Computed properties of Nb6RuPd (Pm-3)

This crystal was modelled from V6RuPd (Pm-3; itself a constructed crystal) by replacing V by Cr, then replacing Cr by Nb.

PBEsol: plane-wave DFT (GPAW), gave the structure
PET-OMat-S: machine-learned potential, relaxed for itself

Computing times, on virtual CPUs of a shared Intel Xeon server
Method | k-points | One run
PBEsol (GPAW) | 9×9×9 | 90 s on 6 CPUs
RPA@r2SCAN (VASP) | n/a | not given
PET-OMat-S | n/a | under 1 s on 1 CPU
One run is the wall time to compute the 8-atom cell from scratch, at fixed geometry with those k-points, plus any analysis of its bands, orbitals and charges, which differs between methods. The RPA's time for a cell covers about twenty starts of its program, on the primitive cell and several k-meshes, which count as one run.

The density of states is a broadened average over interpolated bands, and can be 20% or more from the value at the Fermi level itself.

The crystal is cubic, Pm-3 (No. 200), with a = 5.113 Å. Its sites are Nb 6f (0, 1/2, 0.247); Ru 1a (0, 0, 0); Pd 1b (1/2, 1/2, 1/2).

At 0 K, PET-OMat-S finds no imaginary vibration in a supercell of 64 atoms. The RPA's numerical error is about 5 meV per atom in a crystal with a clear gap and 15 in one without, or at times three times that, so it doesn't resolve smaller differences. In RPA@r2SCAN (VASP), at the PBEsol geometry and so with some strain energy, this crystal's formation energy from the elements is −0.187 eV/atom.

Property | PBEsol | PET-OMat-S
Formation energy (eV/atom) | −0.194 | −0.164
Volume per atom (Å³) | 16.71 | 17.42
Bulk modulus (GPa) | n/a | 190
Density of states within 0.4 eV of E_F (states/eV per atom) | 0.86 | n/a

It has no band gap in PBEsol, and the states at the Fermi level are mainly Nb d.